Relaxed surfaces of Mn3Co4Si (I4/mmm)

Miller indices refer to the conventional cell with roughly a = 4.0 Å, c = 11.4 Å. A slab's termination, or an adsorbate's site, needn't be the most stable one. Unless it was free, the lattice is the bulk crystal's, which may come from another functional.

A (114) slab (24 Co, 18 Mn and 6 Si atoms, net moment 89.5 μB), relaxed in r2SCAN:
48
Lattice="5.6287 0 0 2.8144 7.9715 0 0 0 24.287" pbc="T T F"
Co 1.487 1.922 7.071
Co 4.142 1.922 7.071
Mn 5.629 3.941 7.122
Co 4.275 6.044 7.128
Co 6.983 6.044 7.128
Mn 0 -0.001 7.165
Mn 2.814 4.047 7.166
Si 5.629 7.964 7.355
Mn 2.814 1.984 9.131
Mn 5.629 2.017 9.114
Co 4.214 4.016 9.148
Co 7.043 4.016 9.148
Si 2.814 5.98 9.149
Mn 5.629 5.97 9.143
Co 4.202 7.946 9.165
Co 7.056 7.946 9.165
Mn 2.814 3.992 11.144
Si 5.629 3.993 11.147
Co 4.223 5.963 11.116
Co 7.035 5.963 11.116
Mn 0 0.001 11.159
Mn 2.814 0.03 11.177
Co 1.401 2.029 11.161
Co 4.228 2.029 11.161
Si 2.814 2.014 13.14
Mn 5.629 2.015 13.143
Co 1.413 3.978 13.126
Co 4.215 3.978 13.126
Mn 2.814 6.006 13.128
Mn 5.629 5.977 13.11
Co 1.408 0.044 13.171
Co 4.22 0.044 13.171
Mn 2.814 0.036 15.144
Si 5.629 0.027 15.138
Co 1.4 1.991 15.139
Co 4.229 1.991 15.139
Co 4.202 6.032 15.122
Co 7.056 6.032 15.122
Mn 2.814 3.99 15.173
Mn 5.629 4.023 15.156
Si 5.629 6.014 16.932
Mn 5.629 1.96 17.121
Mn 2.814 6.008 17.122
Mn 2.814 2.066 17.165
Co 4.301 4.085 17.216
Co 6.957 4.085 17.216
Co 4.275 7.935 17.159
Co 6.983 7.935 17.159

A (100) slab (24 Co, 18 Mn and 6 Si atoms, net moment 89 μB), relaxed in r2SCAN:
48
Lattice="3.9801 0 0 0 11.2894 0 0 0 24.2303" pbc="T T F"
Co 1.99 1.408 7.068
Mn 0 2.907 7.118
Co 1.99 4.356 7.095
Co 1.99 6.934 7.095
Mn 0 8.382 7.118
Co 1.99 9.882 7.068
Mn 0 0 7.158
Si 0 5.645 7.308
Si 1.99 0 9.122
Co 0 1.39 9.11
Mn 1.99 2.801 9.088
Mn 1.99 8.489 9.088
Co 0 9.9 9.11
Co 0 4.253 9.158
Mn 1.99 5.645 9.151
Co 0 7.036 9.158
Mn 0 0 11.109
Co 1.99 1.383 11.105
Mn 0 2.838 11.127
Co 1.99 4.261 11.125
Co 1.99 7.029 11.125
Mn 0 8.452 11.127
Co 1.99 9.906 11.105
Si 0 5.645 11.15
Si 1.99 0 13.08
Co 0 1.384 13.105
Mn 1.99 2.807 13.103
Co 0 4.262 13.126
Mn 1.99 5.645 13.121
Co 0 7.028 13.126
Mn 1.99 8.482 13.103
Co 0 9.905 13.105
Mn 0 0 15.079
Co 1.99 1.391 15.072
Mn 0 2.844 15.142
Co 1.99 4.255 15.121
Si 0 5.645 15.108
Co 1.99 7.035 15.121
Mn 0 8.445 15.142
Co 1.99 9.898 15.072
Si 1.99 0 16.922
Co 0 1.289 17.135
Mn 1.99 2.738 17.112
Mn 1.99 5.645 17.073
Mn 1.99 8.552 17.112
Co 0 10 17.135
Co 0 4.237 17.162
Co 0 7.052 17.162

A (001) slab (8 Co, 6 Mn and 2 Si atoms, net moment 30.4 μB), relaxed in r2SCAN with the first 8 atoms held:
16
Lattice="3.9801 0 0 0 3.9801 0 0 0 24.1884" pbc="T T F"
Mn 1.99 1.99 9.942
Mn 0 0 9.983
Co 1.99 0 11.404
Co 0 1.99 11.404
Si 0 0 12.785
Mn 1.99 1.99 12.785
Co 1.99 0 14.166
Co 0 1.99 14.166
Mn 0 0 7.013
Si 1.99 1.99 7.328
Co 1.99 0 8.459
Co 0 1.99 8.459
Mn 0 0 15.622
Mn 1.99 1.99 15.636
Co 1.99 0 17.209
Co 0 1.99 17.209

A (101) slab (12 Co, 9 Mn and 3 Si atoms, net moment 45 μB), relaxed in r2SCAN with the first 10 atoms held:
24
Lattice="3.9801 0 0 -1.9901 5.9852 0 0 0 25.0685" pbc="T T F"
Mn 0 1.357 10.421
Co 1.99 2.698 10.894
Si 0 4 11.353
Co 1.99 5.303 11.812
Mn 1.99 0.658 12.285
Co 0 2.036 12.771
Mn 1.99 3.338 13.23
Co 0 4.641 13.689
Mn 0 0.034 14.175
Co 1.99 1.374 14.647
Co 1.99 4.141 7.214
Si 0 5.374 7.744
Co 0 0.605 8.032
Mn 1.99 1.952 8.502
Co 0 3.331 8.9
Mn 1.99 4.642 9.502
Co 0 5.962 9.973
Si 0 2.69 15.062
Co 1.99 3.977 15.594
Mn 0 5.305 16.039
Co 0 0.759 16.5
Mn 1.99 1.995 17.015
Co 0 3.262 17.454
Mn 1.99 4.751 17.951

A (116) slab (28 Co, 21 Mn and 7 Si atoms, net moment 106.5 μB), relaxed in r2SCAN with the first 20 atoms held:
56
Lattice="5.6287 0 0 0 10.1562 0 0 0 24.8634" pbc="T T F"
Co 1.407 7.414 10.634
Co 4.222 7.414 10.634
Mn 0 9.374 11.034
Mn 2.814 9.396 11.067
Co 1.407 1.2 11.467
Co 4.222 1.2 11.467
Si 0 3.137 11.833
Mn 2.814 3.137 11.833
Co 1.407 5.075 12.199
Co 4.222 5.075 12.199
Mn 2.814 7.034 12.598
Mn 0 7.057 12.632
Co 1.407 9.016 13.031
Co 4.222 9.016 13.031
Mn 0 0.798 13.397
Si 2.814 0.798 13.397
Co 1.407 2.735 13.763
Co 4.222 2.735 13.763
Mn 0 4.695 14.162
Mn 2.814 4.717 14.196
Mn 0 9.998 7.092
Si 2.814 0.049 7.33
Co 1.434 1.881 7.427
Co 4.195 1.881 7.427
Mn 0 3.888 7.878
Mn 2.814 3.951 7.93
Co 1.357 5.929 8.292
Co 4.271 5.929 8.292
Mn 2.814 7.829 8.642
Si 0 7.815 8.846
Co 1.388 9.721 9.058
Co 4.241 9.721 9.058
Mn 0 1.586 9.447
Mn 2.814 1.568 9.458
Co 1.411 3.549 9.882
Co 4.218 3.549 9.882
Mn 0 5.473 10.255
Si 2.814 5.491 10.255
Co 1.392 6.696 14.594
Co 4.237 6.696 14.594
Si 0 8.621 14.978
Mn 2.814 8.632 14.99
Co 1.395 0.394 15.35
Co 4.234 0.394 15.35
Mn 2.814 2.334 15.697
Mn 0 2.399 15.721
Co 1.501 4.307 16.266
Co 4.128 4.307 16.266
Si 2.814 6.321 16.395
Mn 0 6.259 16.551
Co 1.438 8.204 16.943
Co 4.191 8.204 16.943
Mn 0 0.107 17.343
Mn 2.814 0.143 17.371
Co 1.403 2.342 17.675
Co 4.226 2.342 17.675
